Relaxed structures from a DFT study of these cases:
- a 2-atom Ta cluster on bare TiN(111), ending in Ti
- a single Ta adatom on bare TiN(111), ending in Ti
- a 3-atom Ta cluster on bare TiN(111), ending in Ti
- a 4-atom Ta cluster on bare TiN(111), ending in Ti
- a 5-atom Ta cluster on bare TiN(111), ending in Ti
- a 6-atom Ta cluster on bare TiN(111), ending in Ti

They can include metastable forms and reference structures, such as a clean host or a free molecule. Learned potentials proposed many of the starting structures, and made any amorphous part.

A slab (N36O12Ta4Ti48, net moment 2.2 μB), relaxed in RPBE with the first 48 atoms held:
100
Lattice="10.3475 0 0 -5.1737 8.9612 0 0 0 26.7" pbc="T T F"
O 1.725 0 2
O 6.898 0 2
O -0.862 1.494 2
O 4.311 1.494 2
O 1.725 2.987 2
O 6.898 2.987 2
O -0.862 4.481 2
O 4.311 4.481 2
O -3.449 5.974 2
O 1.725 5.974 2
O -0.862 7.468 2
O 4.311 7.468 2
Ti 3.449 0 2.95
Ti 8.623 0 2.95
Ti 0.862 1.494 2.95
Ti 6.036 1.494 2.95
Ti -1.725 2.987 2.95
Ti 3.449 2.987 2.95
Ti 0.862 4.481 2.95
Ti 6.036 4.481 2.95
Ti -1.725 5.974 2.95
Ti 3.449 5.974 2.95
Ti -4.312 7.468 2.95
Ti 0.862 7.468 2.95
N 0 0 4.17
N 5.174 0 4.17
N 2.587 1.494 4.17
N 7.761 1.494 4.17
N 0 2.987 4.17
N 5.174 2.987 4.17
N -2.587 4.481 4.17
N 2.587 4.481 4.17
N 0 5.974 4.17
N 5.174 5.974 4.17
N -2.587 7.468 4.17
N 2.587 7.468 4.17
Ti 1.725 0 5.389
Ti 6.898 0 5.389
Ti -0.862 1.494 5.389
Ti 4.311 1.494 5.389
Ti 1.725 2.987 5.389
Ti 6.898 2.987 5.389
Ti -0.862 4.481 5.389
Ti 4.311 4.481 5.389
Ti -3.449 5.974 5.389
Ti 1.725 5.974 5.389
Ti -0.862 7.468 5.389
Ti 4.311 7.468 5.389
N -1.725 2.987 6.636
N 3.449 0 6.66
N 0.861 1.483 6.651
N 6.027 1.5 6.651
N 3.435 2.993 6.665
N 0.872 4.489 6.659
N 6.024 4.485 6.659
N -1.714 5.979 6.651
N 3.449 5.974 6.674
N 0.874 7.477 6.665
N 6.038 7.453 6.665
N 3.452 8.949 6.659
Ti 5.172 0.005 7.919
Ti 2.584 1.49 7.92
Ti 7.763 1.484 7.875
Ti 0.006 2.994 7.875
Ti 5.134 3.008 7.922
Ti 7.751 4.483 7.875
Ti 0.038 5.998 7.922
Ti -2.582 7.467 7.919
Ti 5.175 8.917 7.922
Ti 2.577 4.489 7.957
Ti 5.171 5.962 7.957
Ti 2.599 7.472 7.957
N 9.477 1.482 9.078
N 6.892 3 9.078
N -0.848 4.48 9.078
N 4.282 1.501 9.169
N 1.723 3.007 9.165
N 4.31 4.48 9.227
N 1.725 5.976 9.227
N 6.882 5.963 9.165
N -0.842 7.49 9.168
N 4.313 7.467 9.227
N -3.441 8.933 9.169
N 1.743 8.953 9.165
Ti 0.825 1.508 10.215
Ti 6.067 1.518 10.215
Ti -1.719 5.936 10.215
Ti 3.449 0 10.312
Ti -1.724 2.987 10.298
Ti 3.44 2.975 10.339
Ti 3.449 5.974 10.329
Ti -4.296 7.466 10.339
Ti 0.856 7.482 10.339
Ti 8.617 0.106 10.381
Ti 0.774 4.423 10.381
Ti 6.131 4.433 10.381
Ta 7.207 2.107 12.491
Ta -0.256 2.203 12.493
Ta -1.781 4.653 12.491
Ta 8.621 2.989 14.429

A slab (N36O12Ta5Ti48), relaxed in PBEsol with the first 48 atoms held:
101
Lattice="10.3475 0 0 -5.1737 8.9612 0 0 0 26.7" pbc="T T F"
O 1.725 0 2
O 6.898 0 2
O -0.862 1.494 2
O 4.311 1.494 2
O 1.725 2.987 2
O 6.898 2.987 2
O -0.862 4.481 2
O 4.311 4.481 2
O -3.449 5.974 2
O 1.725 5.974 2
O -0.862 7.468 2
O 4.311 7.468 2
Ti 3.449 0 2.95
Ti 8.623 0 2.95
Ti 0.862 1.494 2.95
Ti 6.036 1.494 2.95
Ti -1.725 2.987 2.95
Ti 3.449 2.987 2.95
Ti 0.862 4.481 2.95
Ti 6.036 4.481 2.95
Ti -1.725 5.974 2.95
Ti 3.449 5.974 2.95
Ti -4.312 7.468 2.95
Ti 0.862 7.468 2.95
N 0 0 4.17
N 5.174 0 4.17
N 2.587 1.494 4.17
N 7.761 1.494 4.17
N 0 2.987 4.17
N 5.174 2.987 4.17
N -2.587 4.481 4.17
N 2.587 4.481 4.17
N 0 5.974 4.17
N 5.174 5.974 4.17
N -2.587 7.468 4.17
N 2.587 7.468 4.17
Ti 1.725 0 5.389
Ti 6.898 0 5.389
Ti -0.862 1.494 5.389
Ti 4.311 1.494 5.389
Ti 1.725 2.987 5.389
Ti 6.898 2.987 5.389
Ti -0.862 4.481 5.389
Ti 4.311 4.481 5.389
Ti -3.449 5.974 5.389
Ti 1.725 5.974 5.389
Ti -0.862 7.468 5.389
Ti 4.311 7.468 5.389
N 8.634 0.005 6.605
N 0.883 1.486 6.612
N 6.026 1.495 6.62
N 3.448 2.971 6.622
N 8.615 2.992 6.593
N 0.864 4.491 6.593
N 6.016 4.471 6.615
N -1.731 5.983 6.606
N 3.453 5.982 6.604
N -4.305 7.46 6.613
N 0.866 7.491 6.615
N -1.718 8.958 6.631
Ti 7.748 1.498 7.815
Ti 0.012 2.982 7.768
Ti 2.601 4.471 7.798
Ti 7.736 4.49 7.814
Ti -0.005 6.009 7.805
Ti 5.17 5.969 7.844
Ti 2.594 7.498 7.831
Ti -5.134 8.95 7.84
Ti 5.181 0.016 7.887
Ti 2.605 1.47 7.882
Ti 5.144 2.958 7.878
Ti -2.599 7.467 7.859
N -0.852 1.485 8.946
N 1.723 2.987 9.035
N -0.866 4.501 8.959
N 1.722 5.987 8.967
N 6.887 0.007 9.1
N 6.876 2.987 9.056
N 4.306 4.449 9.069
N 6.882 5.968 9.073
N -0.847 7.481 9.077
N 4.341 7.479 9.067
N -3.436 8.954 9.134
N 4.311 1.494 9.168
Ti 8.641 0.049 10.122
Ti -1.687 2.986 10.077
Ti 0.825 4.512 10.104
Ti 3.416 5.951 10.077
Ti 0.77 1.546 10.184
Ti 6.117 1.506 10.231
Ti 3.37 3.063 10.246
Ti 6.06 4.477 10.181
Ti -1.692 5.936 10.162
Ti 6.035 7.453 10.177
Ti -1.699 8.94 10.199
Ti 0.881 7.363 10.252
Ta 2.321 5.25 12.24
Ta 8.826 1.541 12.257
Ta 0.555 3.179 12.437
Ta -2.048 4.217 12.363
Ta -0.153 5.923 12.489

A slab (N36O12Ta5Ti48), relaxed in PBEsol with the first 48 atoms held:
101
Lattice="10.3475 0 0 -5.1737 8.9612 0 0 0 26.7" pbc="T T F"
O 1.725 0 2
O 6.898 0 2
O -0.862 1.494 2
O 4.311 1.494 2
O 1.725 2.987 2
O 6.898 2.987 2
O -0.862 4.481 2
O 4.311 4.481 2
O -3.449 5.974 2
O 1.725 5.974 2
O -0.862 7.468 2
O 4.311 7.468 2
Ti 3.449 0 2.95
Ti 8.623 0 2.95
Ti 0.862 1.494 2.95
Ti 6.036 1.494 2.95
Ti -1.725 2.987 2.95
Ti 3.449 2.987 2.95
Ti 0.862 4.481 2.95
Ti 6.036 4.481 2.95
Ti -1.725 5.974 2.95
Ti 3.449 5.974 2.95
Ti -4.312 7.468 2.95
Ti 0.862 7.468 2.95
N 0 0 4.17
N 5.174 0 4.17
N 2.587 1.494 4.17
N 7.761 1.494 4.17
N 0 2.987 4.17
N 5.174 2.987 4.17
N -2.587 4.481 4.17
N 2.587 4.481 4.17
N 0 5.974 4.17
N 5.174 5.974 4.17
N -2.587 7.468 4.17
N 2.587 7.468 4.17
Ti 1.725 0 5.389
Ti 6.898 0 5.389
Ti -0.862 1.494 5.389
Ti 4.311 1.494 5.389
Ti 1.725 2.987 5.389
Ti 6.898 2.987 5.389
Ti -0.862 4.481 5.389
Ti 4.311 4.481 5.389
Ti -3.449 5.974 5.389
Ti 1.725 5.974 5.389
Ti -0.862 7.468 5.389
Ti 4.311 7.468 5.389
N 3.435 0.006 6.604
N 8.627 0.003 6.604
N 0.856 1.493 6.621
N 6.039 1.51 6.604
N -1.71 2.996 6.613
N 3.45 2.989 6.618
N 0.875 4.473 6.616
N 6.044 4.488 6.62
N -1.725 5.974 6.603
N 3.454 5.961 6.617
N 0.863 7.47 6.597
N 6.023 7.462 6.614
Ti 5.16 0.026 7.779
Ti 2.564 1.509 7.84
Ti 7.772 1.51 7.819
Ti 5.174 3.017 7.84
Ti -2.568 4.486 7.839
Ti 0.006 5.96 7.817
Ti -2.604 7.467 7.82
Ti 2.599 7.457 7.816
Ti 5.162 8.95 7.841
Ti 0.021 2.99 7.864
Ti 2.599 4.463 7.871
Ti 5.165 5.96 7.865
N 1.717 0.01 9.044
N 6.913 0.017 8.97
N 4.302 1.516 9.013
N 6.898 3 9.043
N -0.88 7.466 8.971
N -0.848 1.504 9.06
N 1.729 2.976 9.125
N -0.848 4.481 9.081
N 4.323 4.474 9.124
N 1.736 5.961 9.05
N 6.889 5.969 9.062
N 4.309 7.461 9.08
Ti 0.855 7.489 10.07
Ti 8.585 0.027 10.182
Ti 6.051 1.437 10.158
Ti 0.861 1.466 10.194
Ti 3.479 2.946 10.175
Ti 8.586 2.951 10.188
Ti 0.84 4.527 10.18
Ti 6.067 4.472 10.192
Ti -1.721 6.024 10.182
Ti 3.427 6.023 10.181
Ti -4.253 7.486 10.19
Ti -1.677 8.924 10.156
Ta 7.578 1.526 12.306
Ta -2.51 7.639 12.309
Ta 4.963 0.366 12.444
Ta -0.168 6.568 12.378
Ta 2.164 7.925 12.379

A slab (N36O12Ta5Ti48), relaxed in PBEsol with the first 48 atoms held:
101
Lattice="10.3475 0 0 -5.1737 8.9612 0 0 0 26.7" pbc="T T F"
O 1.725 0 2
O 6.898 0 2
O -0.862 1.494 2
O 4.311 1.494 2
O 1.725 2.987 2
O 6.898 2.987 2
O -0.862 4.481 2
O 4.311 4.481 2
O -3.449 5.974 2
O 1.725 5.974 2
O -0.862 7.468 2
O 4.311 7.468 2
Ti 3.449 0 2.95
Ti 8.623 0 2.95
Ti 0.862 1.494 2.95
Ti 6.036 1.494 2.95
Ti -1.725 2.987 2.95
Ti 3.449 2.987 2.95
Ti 0.862 4.481 2.95
Ti 6.036 4.481 2.95
Ti -1.725 5.974 2.95
Ti 3.449 5.974 2.95
Ti -4.312 7.468 2.95
Ti 0.862 7.468 2.95
N 0 0 4.17
N 5.174 0 4.17
N 2.587 1.494 4.17
N 7.761 1.494 4.17
N 0 2.987 4.17
N 5.174 2.987 4.17
N -2.587 4.481 4.17
N 2.587 4.481 4.17
N 0 5.974 4.17
N 5.174 5.974 4.17
N -2.587 7.468 4.17
N 2.587 7.468 4.17
Ti 1.725 0 5.389
Ti 6.898 0 5.389
Ti -0.862 1.494 5.389
Ti 4.311 1.494 5.389
Ti 1.725 2.987 5.389
Ti 6.898 2.987 5.389
Ti -0.862 4.481 5.389
Ti 4.311 4.481 5.389
Ti -3.449 5.974 5.389
Ti 1.725 5.974 5.389
Ti -0.862 7.468 5.389
Ti 4.311 7.468 5.389
N 3.446 0.005 6.618
N 0.866 1.489 6.604
N 6.023 1.491 6.605
N 3.436 2.995 6.613
N 8.621 2.985 6.597
N 0.86 4.493 6.614
N 6.03 4.481 6.604
N -1.713 5.979 6.614
N 3.455 5.974 6.618
N -4.298 7.46 6.613
N 0.866 7.474 6.62
N 3.453 8.948 6.605
Ti 5.157 0 7.847
Ti 2.582 1.502 7.845
Ti 7.749 1.474 7.793
Ti 0.008 2.99 7.807
Ti 5.149 2.99 7.825
Ti -2.589 4.489 7.807
Ti 5.183 5.974 7.845
Ti 2.595 7.454 7.847
Ti -5.159 8.942 7.825
Ti 2.57 4.502 7.855
Ti 0.011 5.994 7.855
Ti -2.56 7.464 7.855
N 9.485 1.484 8.994
N 1.731 3.011 9.048
N 6.89 2.982 8.993
N -0.871 4.466 9.03
N -3.432 5.992 9.048
N 1.715 8.945 9.03
N 4.289 1.505 9.072
N 4.3 4.481 9.064
N 1.735 5.99 9.115
N -0.854 7.485 9.115
N 4.332 7.454 9.072
N -3.443 8.951 9.064
Ti 8.619 0.028 10.138
Ti 6.062 1.504 10.138
Ti 3.431 0.022 10.18
Ti 0.825 1.525 10.154
Ti 8.596 2.941 10.168
Ti 3.469 3 10.191
Ti 0.812 4.428 10.159
Ti 6.081 4.464 10.154
Ti -1.745 5.904 10.159
Ti 3.477 5.969 10.18
Ti -4.31 7.492 10.191
Ti 0.875 7.49 10.166
Ta -0.22 0.452 12.291
Ta 5.673 3.023 12.291
Ta -0.162 2.995 12.446
Ta -2.501 4.345 12.446
Ta 7.748 1.473 12.523

A slab (N36O12Ta5Ti48), relaxed in PBEsol with the first 48 atoms held:
101
Lattice="10.3475 0 0 -5.1737 8.9612 0 0 0 26.7" pbc="T T F"
O 1.725 0 2
O 6.898 0 2
O -0.862 1.494 2
O 4.311 1.494 2
O 1.725 2.987 2
O 6.898 2.987 2
O -0.862 4.481 2
O 4.311 4.481 2
O -3.449 5.974 2
O 1.725 5.974 2
O -0.862 7.468 2
O 4.311 7.468 2
Ti 3.449 0 2.95
Ti 8.623 0 2.95
Ti 0.862 1.494 2.95
Ti 6.036 1.494 2.95
Ti -1.725 2.987 2.95
Ti 3.449 2.987 2.95
Ti 0.862 4.481 2.95
Ti 6.036 4.481 2.95
Ti -1.725 5.974 2.95
Ti 3.449 5.974 2.95
Ti -4.312 7.468 2.95
Ti 0.862 7.468 2.95
N 0 0 4.17
N 5.174 0 4.17
N 2.587 1.494 4.17
N 7.761 1.494 4.17
N 0 2.987 4.17
N 5.174 2.987 4.17
N -2.587 4.481 4.17
N 2.587 4.481 4.17
N 0 5.974 4.17
N 5.174 5.974 4.17
N -2.587 7.468 4.17
N 2.587 7.468 4.17
Ti 1.725 0 5.389
Ti 6.898 0 5.389
Ti -0.862 1.494 5.389
Ti 4.311 1.494 5.389
Ti 1.725 2.987 5.389
Ti 6.898 2.987 5.389
Ti -0.862 4.481 5.389
Ti 4.311 4.481 5.389
Ti -3.449 5.974 5.389
Ti 1.725 5.974 5.389
Ti -0.862 7.468 5.389
Ti 4.311 7.468 5.389
N 8.633 0.004 6.605
N 0.882 1.485 6.611
N 6.026 1.492 6.622
N 3.446 2.97 6.622
N 8.613 2.991 6.594
N 0.861 4.488 6.594
N 6.015 4.468 6.614
N -1.732 5.98 6.607
N 3.452 5.981 6.604
N 0.864 7.489 6.615
N 6.04 7.458 6.614
N -1.719 8.953 6.632
Ti 7.748 1.498 7.818
Ti 0.012 2.985 7.771
Ti 2.602 4.468 7.8
Ti 7.733 4.484 7.821
Ti -0.007 6.009 7.808
Ti 5.166 5.967 7.846
Ti 2.593 7.498 7.836
Ti -5.135 8.95 7.839
Ti 5.18 0.012 7.887
Ti 2.603 1.469 7.88
Ti 5.145 2.955 7.876
Ti -2.601 7.462 7.856
N -0.852 1.483 8.945
N 1.723 2.987 9.032
N -0.869 4.497 8.962
N 1.72 5.984 8.965
N 6.885 0.005 9.104
N 6.873 2.983 9.058
N 4.307 4.445 9.068
N 6.879 5.965 9.076
N -0.851 7.477 9.078
N 4.341 7.477 9.064
N -3.439 8.951 9.133
N 4.308 1.49 9.164
Ti 8.641 0.042 10.124
Ti -1.691 2.981 10.084
Ti 0.821 4.508 10.109
Ti 3.411 5.948 10.076
Ti 0.77 1.545 10.183
Ti 6.109 1.5 10.224
Ti 3.367 3.059 10.242
Ti 6.054 4.473 10.179
Ti -1.691 5.927 10.163
Ti 6.025 7.453 10.175
Ti -1.703 8.936 10.197
Ti 0.88 7.351 10.257
Ta 2.317 5.32 12.236
Ta 8.912 1.525 12.264
Ta 0.601 3.182 12.434
Ta -2 4.199 12.367
Ta -0.148 5.926 12.498

A slab (N36O12Ta5Ti48), relaxed in PBEsol with the first 48 atoms held:
101
Lattice="10.3475 0 0 -5.1737 8.9612 0 0 0 26.7" pbc="T T F"
O 1.725 0 2
O 6.898 0 2
O -0.862 1.494 2
O 4.311 1.494 2
O 1.725 2.987 2
O 6.898 2.987 2
O -0.862 4.481 2
O 4.311 4.481 2
O -3.449 5.974 2
O 1.725 5.974 2
O -0.862 7.468 2
O 4.311 7.468 2
Ti 3.449 0 2.95
Ti 8.623 0 2.95
Ti 0.862 1.494 2.95
Ti 6.036 1.494 2.95
Ti -1.725 2.987 2.95
Ti 3.449 2.987 2.95
Ti 0.862 4.481 2.95
Ti 6.036 4.481 2.95
Ti -1.725 5.974 2.95
Ti 3.449 5.974 2.95
Ti -4.312 7.468 2.95
Ti 0.862 7.468 2.95
N 0 0 4.17
N 5.174 0 4.17
N 2.587 1.494 4.17
N 7.761 1.494 4.17
N 0 2.987 4.17
N 5.174 2.987 4.17
N -2.587 4.481 4.17
N 2.587 4.481 4.17
N 0 5.974 4.17
N 5.174 5.974 4.17
N -2.587 7.468 4.17
N 2.587 7.468 4.17
Ti 1.725 0 5.389
Ti 6.898 0 5.389
Ti -0.862 1.494 5.389
Ti 4.311 1.494 5.389
Ti 1.725 2.987 5.389
Ti 6.898 2.987 5.389
Ti -0.862 4.481 5.389
Ti 4.311 4.481 5.389
Ti -3.449 5.974 5.389
Ti 1.725 5.974 5.389
Ti -0.862 7.468 5.389
Ti 4.311 7.468 5.389
N 3.462 0.012 6.608
N 0.872 1.485 6.616
N 6.045 1.502 6.615
N -1.712 2.975 6.607
N 3.453 2.998 6.619
N 0.866 4.471 6.611
N 6.024 4.482 6.602
N -1.724 5.974 6.591
N 3.429 5.974 6.62
N 0.866 7.477 6.611
N 6.024 7.467 6.602
N 3.453 8.951 6.619
Ti 5.203 0.022 7.843
Ti 2.604 1.512 7.844
Ti 7.778 1.476 7.844
Ti 0.029 2.966 7.843
Ti 7.749 4.469 7.781
Ti 0.004 5.974 7.805
Ti 5.147 5.974 7.83
Ti -2.598 7.48 7.782
Ti 5.176 2.991 7.851
Ti 2.567 4.477 7.866
Ti 2.567 7.471 7.866
Ti -5.171 8.957 7.852
N 1.726 0.002 9.03
N 6.899 2.986 9.029
N -0.859 4.477 9.001
N 6.883 5.974 8.987
N -0.859 7.471 9.001
N 6.906 0.006 9.119
N -0.836 1.464 9.092
N 4.338 1.524 9.092
N 1.732 2.981 9.119
N 4.305 4.489 9.066
N 1.705 5.974 9.074
N 4.305 7.46 9.066
Ti 8.604 3.015 10.079
Ti -1.732 5.974 10.125
Ti -1.743 8.933 10.08
Ti 0.893 1.467 10.171
Ti 6.067 1.521 10.171
Ti 3.467 3.013 10.178
Ti 0.8 4.534 10.2
Ti 6.081 4.52 10.192
Ti 3.479 5.974 10.185
Ti -4.267 7.428 10.193
Ti 0.8 7.415 10.201
Ti 3.467 8.936 10.178
Ta -2.369 4.338 12.304
Ta -2.367 7.609 12.305
Ta -0.281 5.973 12.4
Ta 5.588 5.975 12.401
Ta -2.817 5.972 14.108

A slab (N36O12Ta5Ti48, net moment 0.8 μB), relaxed in r2SCAN+rVV10 with the first 48 atoms held:
101
Lattice="10.3475 0 0 -5.1737 8.9612 0 0 0 26.7" pbc="T T F"
O 1.725 0 2
O 6.898 0 2
O -0.862 1.494 2
O 4.311 1.494 2
O 1.725 2.987 2
O 6.898 2.987 2
O -0.862 4.481 2
O 4.311 4.481 2
O -3.449 5.974 2
O 1.725 5.974 2
O -0.862 7.468 2
O 4.311 7.468 2
Ti 3.449 0 2.95
Ti 8.623 0 2.95
Ti 0.862 1.494 2.95
Ti 6.036 1.494 2.95
Ti -1.725 2.987 2.95
Ti 3.449 2.987 2.95
Ti 0.862 4.481 2.95
Ti 6.036 4.481 2.95
Ti -1.725 5.974 2.95
Ti 3.449 5.974 2.95
Ti -4.312 7.468 2.95
Ti 0.862 7.468 2.95
N 0 0 4.17
N 5.174 0 4.17
N 2.587 1.494 4.17
N 7.761 1.494 4.17
N 0 2.987 4.17
N 5.174 2.987 4.17
N -2.587 4.481 4.17
N 2.587 4.481 4.17
N 0 5.974 4.17
N 5.174 5.974 4.17
N -2.587 7.468 4.17
N 2.587 7.468 4.17
Ti 1.725 0 5.389
Ti 6.898 0 5.389
Ti -0.862 1.494 5.389
Ti 4.311 1.494 5.389
Ti 1.725 2.987 5.389
Ti 6.898 2.987 5.389
Ti -0.862 4.481 5.389
Ti 4.311 4.481 5.389
Ti -3.449 5.974 5.389
Ti 1.725 5.974 5.389
Ti -0.862 7.468 5.389
Ti 4.311 7.468 5.389
N 8.63 0.004 6.618
N 0.881 1.486 6.623
N 6.027 1.492 6.636
N 3.446 2.973 6.635
N 8.614 2.992 6.606
N 0.861 4.487 6.607
N 6.018 4.47 6.628
N -1.729 5.979 6.619
N 3.452 5.981 6.617
N -4.308 7.46 6.627
N 0.864 7.487 6.627
N -1.719 8.954 6.646
Ti 7.75 1.501 7.842
Ti 0.013 2.985 7.793
Ti 2.603 4.47 7.822
Ti 7.736 4.483 7.846
Ti -0.007 6.008 7.832
Ti 5.181 0.009 7.911
Ti 2.602 1.47 7.903
Ti 5.146 2.959 7.901
Ti 5.168 5.968 7.87
Ti -2.602 7.46 7.88
Ti 2.592 7.499 7.858
Ti -5.137 8.951 7.861
N -0.851 1.485 8.971
N -0.866 4.496 8.993
N 1.722 5.984 8.989
N 6.885 0.008 9.122
N 1.725 2.989 9.058
N 6.873 2.983 9.085
N 4.306 4.446 9.089
N 6.881 5.965 9.1
N -0.854 7.477 9.101
N 4.339 7.479 9.079
N -3.439 8.949 9.145
N 4.306 1.49 9.175
Ti -1.69 2.978 10.141
Ti 3.418 5.951 10.123
Ti 8.641 0.041 10.173
Ti 0.772 1.542 10.236
Ti 0.824 4.51 10.165
Ti 6.049 4.473 10.237
Ti -1.689 5.93 10.217
Ti 6.027 7.454 10.235
Ti 6.099 1.499 10.281
Ti 3.371 3.059 10.303
Ti 0.881 7.356 10.313
Ti -1.704 8.937 10.255
Ta 8.907 1.511 12.327
Ta 2.334 5.333 12.291
Ta -2.002 4.204 12.425
Ta 0.609 3.171 12.503
Ta -0.141 5.927 12.561

A slab (N36O12Ta5Ti48), relaxed in RPBE with the first 48 atoms held:
101
Lattice="10.3475 0 0 -5.1737 8.9612 0 0 0 26.7" pbc="T T F"
O 1.725 0 2
O 6.898 0 2
O -0.862 1.494 2
O 4.311 1.494 2
O 1.725 2.987 2
O 6.898 2.987 2
O -0.862 4.481 2
O 4.311 4.481 2
O -3.449 5.974 2
O 1.725 5.974 2
O -0.862 7.468 2
O 4.311 7.468 2
Ti 3.449 0 2.95
Ti 8.623 0 2.95
Ti 0.862 1.494 2.95
Ti 6.036 1.494 2.95
Ti -1.725 2.987 2.95
Ti 3.449 2.987 2.95
Ti 0.862 4.481 2.95
Ti 6.036 4.481 2.95
Ti -1.725 5.974 2.95
Ti 3.449 5.974 2.95
Ti -4.312 7.468 2.95
Ti 0.862 7.468 2.95
N 0 0 4.17
N 5.174 0 4.17
N 2.587 1.494 4.17
N 7.761 1.494 4.17
N 0 2.987 4.17
N 5.174 2.987 4.17
N -2.587 4.481 4.17
N 2.587 4.481 4.17
N 0 5.974 4.17
N 5.174 5.974 4.17
N -2.587 7.468 4.17
N 2.587 7.468 4.17
Ti 1.725 0 5.389
Ti 6.898 0 5.389
Ti -0.862 1.494 5.389
Ti 4.311 1.494 5.389
Ti 1.725 2.987 5.389
Ti 6.898 2.987 5.389
Ti -0.862 4.481 5.389
Ti 4.311 4.481 5.389
Ti -3.449 5.974 5.389
Ti 1.725 5.974 5.389
Ti -0.862 7.468 5.389
Ti 4.311 7.468 5.389
N 8.617 2.992 6.643
N 0.86 4.487 6.644
N 3.451 5.979 6.649
N 8.632 0.005 6.651
N 0.881 1.489 6.659
N 6.028 1.492 6.668
N 3.446 2.973 6.668
N 6.02 4.468 6.661
N -1.729 5.979 6.655
N -4.307 7.459 6.659
N 0.862 7.487 6.661
N -1.72 8.955 6.679
Ti 7.751 1.501 7.897
Ti 0.013 2.986 7.853
Ti 2.603 4.469 7.879
Ti 7.738 4.483 7.903
Ti -0.008 6.007 7.89
Ti 5.168 5.966 7.918
Ti -2.602 7.462 7.935
Ti 2.593 7.498 7.906
Ti -5.134 8.951 7.915
Ti 5.179 0.01 7.964
Ti 2.602 1.468 7.96
Ti 5.147 2.957 7.953
N -0.85 1.485 9.056
N 1.723 2.988 9.144
N -0.867 4.495 9.08
N 1.721 5.985 9.071
N 6.886 0.008 9.197
N 6.875 2.983 9.163
N 4.307 4.446 9.164
N 6.881 5.965 9.177
N -0.854 7.479 9.182
N 4.343 7.476 9.15
N -3.438 8.95 9.232
N 4.307 1.488 9.26
Ti -1.692 2.976 10.248
Ti 3.419 5.953 10.209
Ti 8.641 0.033 10.262
Ti 0.773 1.538 10.339
Ti 0.826 4.513 10.271
Ti 6.045 4.473 10.326
Ti -1.694 5.936 10.318
Ti 6.025 7.453 10.322
Ti -1.703 8.941 10.344
Ti 6.103 1.498 10.372
Ti 3.375 3.057 10.392
Ti 0.882 7.365 10.406
Ta 2.356 5.348 12.435
Ta 8.888 1.49 12.468
Ta -2.038 4.208 12.571
Ta 0.606 3.177 12.653
Ta -0.151 5.957 12.713

A slab (N36O12Ta5Ti48, net moment 2.9 μB), relaxed in r2SCAN+rVV10 with the first 48 atoms held:
101
Lattice="10.3475 0 0 -5.1737 8.9612 0 0 0 26.7" pbc="T T F"
O 1.725 0 2
O 6.898 0 2
O -0.862 1.494 2
O 4.311 1.494 2
O 1.725 2.987 2
O 6.898 2.987 2
O -0.862 4.481 2
O 4.311 4.481 2
O -3.449 5.974 2
O 1.725 5.974 2
O -0.862 7.468 2
O 4.311 7.468 2
Ti 3.449 0 2.95
Ti 8.623 0 2.95
Ti 0.862 1.494 2.95
Ti 6.036 1.494 2.95
Ti -1.725 2.987 2.95
Ti 3.449 2.987 2.95
Ti 0.862 4.481 2.95
Ti 6.036 4.481 2.95
Ti -1.725 5.974 2.95
Ti 3.449 5.974 2.95
Ti -4.312 7.468 2.95
Ti 0.862 7.468 2.95
N 0 0 4.17
N 5.174 0 4.17
N 2.587 1.494 4.17
N 7.761 1.494 4.17
N 0 2.987 4.17
N 5.174 2.987 4.17
N -2.587 4.481 4.17
N 2.587 4.481 4.17
N 0 5.974 4.17
N 5.174 5.974 4.17
N -2.587 7.468 4.17
N 2.587 7.468 4.17
Ti 1.725 0 5.389
Ti 6.898 0 5.389
Ti -0.862 1.494 5.389
Ti 4.311 1.494 5.389
Ti 1.725 2.987 5.389
Ti 6.898 2.987 5.389
Ti -0.862 4.481 5.389
Ti 4.311 4.481 5.389
Ti -3.449 5.974 5.389
Ti 1.725 5.974 5.389
Ti -0.862 7.468 5.389
Ti 4.311 7.468 5.389
N 3.46 0.01 6.622
N 0.87 1.485 6.629
N 6.044 1.502 6.629
N -1.714 2.978 6.622
N 3.451 2.996 6.634
N 0.866 4.472 6.625
N 6.024 4.482 6.615
N -1.724 5.974 6.604
N 3.43 5.974 6.632
N 0.866 7.476 6.625
N 6.024 7.467 6.615
N 3.451 8.953 6.634
Ti 7.749 4.469 7.805
Ti 0.002 5.974 7.828
Ti -2.598 7.479 7.805
Ti 5.199 0.02 7.865
Ti 2.601 1.508 7.87
Ti 7.774 1.479 7.87
Ti 0.025 2.967 7.865
Ti 5.175 2.99 7.878
Ti 2.569 4.479 7.893
Ti 5.145 5.974 7.853
Ti 2.569 7.47 7.892
Ti -5.173 8.959 7.878
N -0.858 4.479 9.031
N 6.885 5.974 9.015
N -0.858 7.47 9.031
N 1.725 0.005 9.054
N 6.904 0.008 9.125
N -0.841 1.468 9.103
N 4.333 1.519 9.103
N 1.73 2.98 9.125
N 6.898 2.983 9.054
N 4.304 4.486 9.091
N 1.704 5.974 9.097
N 4.304 7.463 9.091
Ti 8.604 3.014 10.134
Ti -1.743 8.934 10.134
Ti 0.886 1.47 10.235
Ti 6.06 1.518 10.235
Ti 3.461 3.004 10.24
Ti 6.08 4.517 10.244
Ti -1.737 5.974 10.187
Ti 3.476 5.974 10.24
Ti -4.268 7.432 10.243
Ti 3.461 8.944 10.24
Ti 0.808 4.526 10.26
Ti 0.808 7.423 10.261
Ta -2.369 4.332 12.381
Ta -2.368 7.618 12.38
Ta -0.258 5.975 12.453
Ta 5.597 5.975 12.464
Ta -2.794 5.976 14.2
